Relaxed surfaces of Hf3ZrC2 (R-3m)

Miller indices refer to the conventional cell with roughly a = 6.6 Å, c = 16.1 Å. A slab's termination, or an adsorbate's site, needn't be the most stable one. Unless it was free, the lattice is the bulk crystal's, which may come from another functional.

A (01-12) slab with Hf5Zr3 beyond the crystal's formula (C10Hf20Zr8), relaxed in r2SCAN:
38
Lattice="6.5568 0 0 0 6.5766 0 0 0 29.0378" pbc="T T F"
Zr 3.245 0 7.73
Zr 0.015 3.288 7.718
Hf 0.002 0 7.787
Hf 3.207 3.288 7.762
Hf 4.891 1.617 9.737
Hf 4.891 4.96 9.737
C 3.276 0 9.946
Hf 1.624 1.588 9.877
Hf 1.624 4.989 9.877
C 6.523 0 9.958
Hf 0.071 0 12.141
Zr 3.204 0 12.146
C 1.612 1.649 12.193
Zr 0.003 3.288 12.233
C 1.612 4.928 12.193
Hf 3.16 3.288 12.252
Hf 1.591 1.727 14.464
C 3.239 3.288 14.519
C 6.517 3.288 14.519
Hf 1.591 4.849 14.464
Hf 4.886 1.727 14.574
Hf 4.886 4.849 14.574
C 4.865 1.649 16.845
Hf 3.318 3.288 16.786
Zr 6.474 3.288 16.805
C 4.865 4.928 16.845
Zr 3.273 0 16.892
Hf 6.406 0 16.897
C 3.201 0 19.092
C 6.511 0 19.079
Hf 4.853 1.588 19.161
Hf 4.853 4.989 19.161
Hf 1.586 1.617 19.301
Hf 1.586 4.96 19.301
Zr 3.232 0 21.308
Hf 6.476 0 21.251
Hf 3.27 3.288 21.276
Zr 6.462 3.288 21.32

A (01-12) slab with Hf13Zr7 beyond the crystal's formula (C18Hf40Zr16), relaxed in r2SCAN:
74
Lattice="6.5766 0 0 0 13.1137 0 0 0 29.0378" pbc="T T F"
Zr 3.288 0.028 7.733
Zr 0 3.354 7.749
Hf 0 0.003 7.809
Hf 3.288 3.386 7.798
Hf 0 6.644 7.826
Zr 3.288 6.589 7.773
Zr 0 9.899 7.763
Hf 3.288 9.919 7.867
Hf 1.609 1.699 9.754
Hf 4.967 1.699 9.754
Hf 1.64 8.234 9.769
Hf 4.937 8.234 9.769
Hf 1.604 11.543 9.847
Hf 4.972 11.543 9.847
Hf 1.58 4.973 9.908
Hf 4.997 4.973 9.908
C 0 0.082 9.975
C 0 3.318 9.961
C 0 6.627 10.005
Hf 0 13.024 12.139
Zr 0 3.369 12.159
C 1.647 4.961 12.215
C 4.93 4.961 12.215
Hf 0 6.512 12.177
Zr 0 9.891 12.164
Hf 3.288 9.946 12.228
C 1.649 11.49 12.169
C 4.928 11.49 12.169
Zr 3.288 13.1 12.22
Hf 3.288 3.41 12.256
Zr 3.288 6.553 12.251
Hf 1.721 11.509 14.437
Hf 4.856 11.509 14.437
C 3.288 0.031 14.505
C 3.288 3.318 14.519
Hf 1.731 4.968 14.482
Hf 4.846 4.968 14.482
C 3.288 6.605 14.533
C 3.288 9.875 14.519
Hf 1.731 1.668 14.556
Hf 4.846 1.668 14.556
Hf 1.721 8.241 14.601
Hf 4.856 8.241 14.601
Zr 3.288 0.083 16.787
C 1.647 1.675 16.822
C 4.93 1.675 16.822
Hf 3.288 3.227 16.782
Zr 3.288 6.65 16.818
Hf 3.288 9.804 16.81
Hf 0 0.124 16.86
Zr 0 3.267 16.879
Hf 0 6.726 16.898
C 1.649 8.259 16.869
C 4.928 8.259 16.869
Zr 0 9.859 16.874
C 0 0.01 19.033
Hf 1.58 1.663 19.13
Hf 4.997 1.663 19.13
C 0 3.318 19.077
C 0 6.554 19.062
Hf 1.604 8.207 19.19
Hf 4.972 8.207 19.19
Hf 1.609 4.937 19.284
Hf 4.967 4.937 19.284
Hf 1.64 11.516 19.269
Hf 4.937 11.516 19.269
Hf 3.288 3.251 21.24
Hf 0 6.633 21.229
Hf 3.288 9.83 21.171
Hf 0 13.105 21.212
Zr 3.288 0.047 21.265
Zr 0 3.283 21.289
Zr 3.288 6.609 21.305
Zr 0 9.851 21.275

A (01-12) slab with Hf8Zr4 beyond the crystal's formula (C8Hf20Zr8), relaxed in r2SCAN:
36
Lattice="6.5568 0 0 0 6.5766 0 0 0 29.0378" pbc="T T F"
Zr 3.161 0 7.789
Zr 6.467 3.288 7.789
Hf 6.458 0 7.851
Hf 3.148 3.288 7.897
Hf 4.841 1.63 9.787
Hf 4.841 4.947 9.787
Hf 1.527 1.598 9.878
Hf 1.527 4.979 9.878
C 6.43 0 10.031
Hf 0.066 0 12.178
Zr 3.211 0 12.173
C 1.606 1.646 12.192
Zr 0.012 3.288 12.242
Hf 3.154 3.288 12.232
C 1.606 4.93 12.192
Hf 1.603 1.723 14.457
C 3.239 3.288 14.519
C 6.517 3.288 14.519
Hf 1.603 4.853 14.457
Hf 4.874 1.723 14.581
Hf 4.874 4.853 14.581
C 4.871 1.646 16.846
Hf 3.324 3.288 16.805
Zr 6.465 3.288 16.796
C 4.871 4.93 16.846
Zr 3.266 0 16.865
Hf 6.411 0 16.859
C 0.047 0 19.007
Hf 4.95 1.598 19.16
Hf 4.95 4.979 19.16
Hf 1.636 1.63 19.251
Hf 1.636 4.947 19.251
Hf 3.329 3.288 21.141
Hf 0.02 0 21.187
Zr 3.317 0 21.249
Zr 0.01 3.288 21.249

A (01-12) slab with Hf4Zr4 beyond the crystal's formula (C16Hf28Zr12), relaxed in r2SCAN:
56
Lattice="6.5766 0 0 0 13.1137 0 0 0 24.3945" pbc="T T F"
C 1.661 8.201 7.525
C 4.916 8.201 7.525
Zr 0 9.778 7.647
Zr 3.288 0.015 7.708
Zr 0 3.299 7.724
Hf 0 6.677 7.688
Zr 3.288 6.658 7.666
Hf 3.288 9.718 7.7
Hf 0 0.015 7.782
Hf 3.288 3.308 7.762
Hf 1.611 1.661 9.757
Hf 4.966 1.661 9.757
Hf 1.585 8.228 9.846
Hf 4.992 8.228 9.846
C 0 3.284 9.936
Hf 1.572 4.912 9.886
Hf 5.005 4.912 9.886
C 0 6.594 9.908
C 0 9.844 9.904
Hf 1.579 11.507 9.878
Hf 4.998 11.507 9.878
C 0 0.029 9.952
Zr 0 3.353 12.137
Hf 0 6.481 12.14
Hf 0 13.041 12.133
C 1.644 4.947 12.197
C 4.932 4.947 12.197
Zr 0 9.916 12.155
C 1.644 11.504 12.197
C 4.932 11.504 12.197
Zr 3.288 13.093 12.239
Hf 3.288 3.413 12.255
Zr 3.288 6.542 12.257
Hf 3.288 9.967 12.262
C 3.288 9.866 14.442
C 3.288 0.051 14.49
Hf 1.703 1.667 14.548
Hf 4.873 1.667 14.548
C 3.288 3.301 14.487
Hf 1.716 4.982 14.508
Hf 4.86 4.982 14.508
C 3.288 6.611 14.459
Hf 1.709 11.501 14.516
Hf 4.867 11.501 14.516
Hf 1.678 8.234 14.638
Hf 4.899 8.234 14.638
Hf 0 6.587 16.633
Hf 3.288 9.88 16.613
Zr 3.288 0.117 16.747
Hf 0 0.176 16.695
Zr 0 3.237 16.729
Hf 3.288 3.218 16.706
Zr 3.288 6.596 16.67
Zr 0 9.88 16.686
C 1.628 1.694 16.869
C 4.949 1.694 16.869

A (01-12) slab with Hf7Zr5 beyond the crystal's formula (C14Hf28Zr12), relaxed in r2SCAN:
54
Lattice="6.5568 0 0 0 13.1533 0 0 0 24.3945" pbc="T T F"
C 4.905 11.514 7.488
Zr 0.011 3.284 7.709
Zr 3.256 6.577 7.719
Zr 6.515 9.938 7.719
Hf 3.311 9.967 7.747
Zr 3.296 13.127 7.673
Hf 6.481 13.112 7.726
Hf 3.204 3.299 7.751
Hf 6.556 6.562 7.775
Hf 4.893 4.951 9.743
Hf 4.886 1.625 9.755
Hf 4.9 8.155 9.769
Hf 4.883 11.558 9.844
C 3.273 -0.001 9.934
Hf 1.616 1.578 9.867
Hf 1.629 4.986 9.867
C 3.275 6.58 9.933
C 6.533 6.569 9.944
Hf 1.628 8.159 9.864
Hf 1.624 11.59 9.91
C 6.511 13.141 9.944
Hf 0.066 0.002 12.147
Hf 0.077 6.577 12.125
Zr 3.205 6.582 12.132
Zr 3.207 0.005 12.155
C 1.609 1.644 12.197
Zr 0.012 3.284 12.239
Hf 3.153 3.286 12.248
C 1.613 4.932 12.185
C 1.609 8.221 12.197
C 1.606 11.51 12.209
Zr 0.014 9.86 12.262
Hf 3.142 9.865 12.269
Hf 1.603 1.71 14.528
C 3.264 3.3 14.45
C 6.502 3.289 14.461
Hf 1.595 4.851 14.484
Hf 1.591 8.282 14.531
C 3.243 9.873 14.45
C 6.501 9.862 14.462
Hf 1.59 11.456 14.527
Hf 4.889 1.664 14.64
Hf 4.893 4.884 14.551
Hf 4.875 8.287 14.625
Hf 4.883 11.49 14.651
Hf 6.465 6.475 16.647
Hf 3.22 9.879 16.62
Hf 0.015 13.143 16.644
Zr 3.208 0.004 16.686
Hf 3.295 3.33 16.669
Zr 6.479 3.314 16.721
Zr 3.261 6.503 16.676
Zr 6.52 9.864 16.675
C 4.871 4.928 16.907

A (01-12) slab with C2Hf2Zr2 beyond the crystal's formula (C10Hf14Zr6), relaxed in r2SCAN:
30
Lattice="6.5568 0 0 0 6.5766 0 0 0 24.3945" pbc="T T F"
C 4.915 1.661 7.523
C 4.915 4.915 7.523
Zr 3.338 0 7.64
Hf 6.437 0 7.681
Hf 3.404 3.288 7.697
Zr 6.458 3.288 7.671
Hf 4.888 1.58 9.846
Hf 4.888 4.997 9.846
C 3.269 0 9.884
C 6.525 0 9.896
Hf 1.626 1.557 9.911
Hf 1.626 5.02 9.911
Hf 0.074 0 12.138
Zr 3.195 0 12.154
C 1.609 1.644 12.197
Zr 0.024 3.288 12.241
C 1.609 4.932 12.197
Hf 3.145 3.288 12.256
Hf 1.593 1.732 14.484
Hf 4.888 1.709 14.548
C 3.251 3.288 14.498
C 6.507 3.288 14.51
Hf 1.593 4.845 14.484
Hf 4.888 4.868 14.548
Zr 3.318 0 16.723
Hf 6.372 0 16.698
Hf 3.339 3.288 16.714
Zr 6.437 3.288 16.755
C 4.861 1.627 16.872
C 4.861 4.95 16.872

A (01-12) slab with HfZr3 beyond the crystal's formula (C18Hf28Zr12), relaxed in r2SCAN:
58
Lattice="6.5766 0 0 0 13.1137 0 0 0 24.3945" pbc="T T F"
C 4.932 1.654 7.473
C 1.662 8.202 7.518
C 4.918 8.199 7.523
Zr 0.004 9.78 7.639
Zr 3.36 0.059 7.702
Hf 6.538 0.078 7.724
Hf 3.408 3.233 7.718
Zr 6.571 3.241 7.666
Hf 0.008 6.676 7.68
Zr 3.294 6.656 7.671
Hf 3.294 9.714 7.7
Hf 1.582 1.66 9.779
Hf 4.973 1.673 9.839
Hf 1.592 8.229 9.839
Hf 5.002 8.226 9.847
C 6.558 0.034 9.928
C 0.004 3.282 9.909
Hf 1.57 4.914 9.888
Hf 5.026 4.925 9.904
C 0.011 6.593 9.897
C 0.009 9.845 9.891
Hf 1.566 11.51 9.881
Hf 5.011 11.49 9.904
Zr 0 3.359 12.145
Hf 0.006 6.482 12.13
Zr 0.011 9.916 12.15
Hf 6.573 13.038 12.135
C 1.644 4.947 12.197
C 4.932 4.947 12.197
Zr 3.288 6.536 12.25
C 1.644 11.504 12.197
C 4.932 11.504 12.197
Zr 3.277 13.093 12.245
Hf 3.283 3.413 12.264
Hf 3.292 9.971 12.26
C 3.279 0.05 14.504
Hf 4.863 1.669 14.548
C 3.277 3.301 14.498
Hf 1.718 4.981 14.507
Hf 4.839 4.97 14.491
C 3.284 6.612 14.485
C 3.307 9.861 14.466
Hf 1.722 11.499 14.513
Hf 4.854 11.519 14.49
Hf 1.697 1.665 14.556
Hf 1.707 8.235 14.616
Hf 4.892 8.222 14.556
Hf 6.571 0.181 16.695
Hf 3.281 3.219 16.715
Zr 6.57 3.239 16.724
Zr 3.294 6.653 16.728
Hf 6.457 6.662 16.676
Hf 3.327 9.817 16.671
Zr 6.505 9.836 16.692
Zr 3.284 0.115 16.755
C 1.626 1.693 16.877
C 4.947 1.696 16.871
C 4.933 8.24 16.922
